Relaxed surfaces of RuPdSc2 (Pmma)

Miller indices refer to the conventional cell with roughly a = 4.6 Å, b = 3.2 Å, c = 9.2 Å. A slab's termination, or an adsorbate's site, needn't be the most stable one. Unless it was free, the lattice is the bulk crystal's, which may come from another functional.

A (001) slab (2 Pd, 2 Ru and 4 Sc atoms), relaxed in RPBE:
8
Lattice="3.3195 0 0 0 4.6606 0 0 0 21.813" pbc="T T F"
Sc 1.66 1.165 7.581
Pd 0 3.495 7.609
Ru 0 1.165 9.703
Sc 1.66 3.495 9.839
Sc 1.66 1.165 11.974
Ru 0 3.495 12.11
Pd 0 1.165 14.204
Sc 1.66 3.495 14.232

A (001) slab with H added as an adsorbate (1 H, 4 Pd, 4 Ru and 8 Sc atoms), relaxed in RPBE with the first 8 atoms held:
17
Lattice="3.3195 4.6606 0 -3.3195 4.6606 0 0 0 21.813" pbc="T T F"
Sc -1.66 5.826 6.331
Sc 1.66 5.826 6.331
Pd 0 3.495 6.359
Pd 0 8.156 6.359
Ru 0 1.165 8.453
Ru 0 5.826 8.453
Sc -1.66 3.495 8.589
Sc 1.66 3.495 8.589
Sc -1.662 5.812 10.713
Sc 1.662 5.812 10.713
Ru 0 3.469 10.843
Ru 0 8.168 10.873
Pd 0 5.791 12.896
Pd 0 1.03 12.997
Sc -1.62 3.43 13.014
Sc 1.62 3.43 13.014
H 0 2.337 14.179

A (001) slab with H added as an adsorbate (1 H, 4 Pd, 4 Ru and 8 Sc atoms), relaxed in RPBE with the first 8 atoms held:
17
Lattice="3.3195 4.6606 0 -3.3195 4.6606 0 0 0 21.813" pbc="T T F"
Sc -1.66 5.826 6.331
Sc 1.66 5.826 6.331
Pd 0 3.495 6.359
Pd 0 8.156 6.359
Ru 0 1.165 8.453
Ru 0 5.826 8.453
Sc -1.66 3.495 8.589
Sc 1.66 3.495 8.589
Sc -1.66 5.825 10.72
Sc 1.66 5.82 10.709
Ru -0.001 3.495 10.865
Ru 0.001 8.156 10.865
Pd 0.138 1.14 12.988
Sc -1.66 3.386 12.98
Sc 1.66 3.579 12.989
Pd -0.138 5.801 12.988
H -1.66 6.133 14.023

A (001) slab with H added as an adsorbate (1 H, 4 Pd, 4 Ru and 8 Sc atoms), relaxed in RPBE with the first 8 atoms held:
17
Lattice="3.3195 4.6606 0 -3.3195 4.6606 0 0 0 21.813" pbc="T T F"
Sc -1.66 5.826 6.331
Sc 1.66 5.826 6.331
Pd 0 3.495 6.359
Pd 0 8.156 6.359
Ru 0 1.165 8.453
Ru 0 5.826 8.453
Sc -1.66 3.495 8.589
Sc 1.66 3.495 8.589
Sc -1.66 5.826 10.711
Sc 1.66 5.826 10.711
Ru 0 3.465 10.871
Ru 0 8.186 10.871
Pd 0 5.826 12.894
Pd 0 1.165 13.037
Sc -1.66 3.495 13.019
Sc 1.66 3.495 13.019
H 0 1.165 14.681

A (001) slab with CO added as an adsorbate (1 C, 1 O, 4 Pd, 4 Ru and 8 Sc atoms), relaxed in RPBE with the first 8 atoms held:
18
Lattice="3.3195 4.6606 0 -3.3195 4.6606 0 0 0 21.813" pbc="T T F"
Sc -1.66 5.826 6.331
Sc 1.66 5.826 6.331
Pd 0 3.495 6.359
Pd 0 8.156 6.359
Ru 0 1.165 8.453
Ru 0 5.826 8.453
Sc -1.66 3.495 8.589
Sc 1.66 3.495 8.589
Sc -1.66 5.825 10.703
Sc 1.661 5.824 10.704
Ru 0 3.458 10.882
Ru 0.001 8.192 10.881
Pd 0.002 5.824 12.895
Sc -1.659 3.494 12.982
Sc 1.661 3.491 12.981
Pd -0.004 1.165 13.121
C 0.003 1.148 15.05
O 0.005 1.138 16.216

A (001) slab with CO added as an adsorbate (1 C, 1 O, 4 Pd, 4 Ru and 8 Sc atoms), relaxed in RPBE with the first 8 atoms held:
18
Lattice="3.3195 4.6606 0 -3.3195 4.6606 0 0 0 21.813" pbc="T T F"
Sc -1.66 5.826 6.331
Sc 1.66 5.826 6.331
Pd 0 3.495 6.359
Pd 0 8.156 6.359
Ru 0 1.165 8.453
Ru 0 5.826 8.453
Sc -1.66 3.495 8.589
Sc 1.66 3.495 8.589
Sc -1.659 5.847 10.727
Sc 1.66 5.823 10.653
Ru -0.004 3.493 10.876
Ru 0.004 8.157 10.875
Pd -0.182 1.192 12.937
Pd 0.184 5.852 12.936
Sc -1.659 3.614 13.016
Sc 1.661 3.467 13.096
C -1.659 5.702 14.031
O -1.659 6.72 14.785

A (001) slab with CO added as an adsorbate (1 C, 1 O, 4 Pd, 4 Ru and 8 Sc atoms), relaxed in RPBE with the first 8 atoms held:
18
Lattice="3.3195 4.6606 0 -3.3195 4.6606 0 0 0 21.813" pbc="T T F"
Sc -1.66 5.826 6.331
Sc 1.66 5.826 6.331
Pd 0 3.495 6.359
Pd 0 8.156 6.359
Ru 0 1.165 8.453
Ru 0 5.826 8.453
Sc -1.66 3.495 8.589
Sc 1.66 3.495 8.589
Sc -1.66 5.827 10.705
Sc 1.66 5.826 10.692
Ru 0 3.496 10.888
Ru 0 8.157 10.888
Pd -0.198 1.169 13.017
Sc 1.66 3.345 12.995
Sc -1.66 3.65 12.995
Pd 0.198 5.829 13.017
C 1.66 5.824 14.551
O 1.66 5.821 15.738
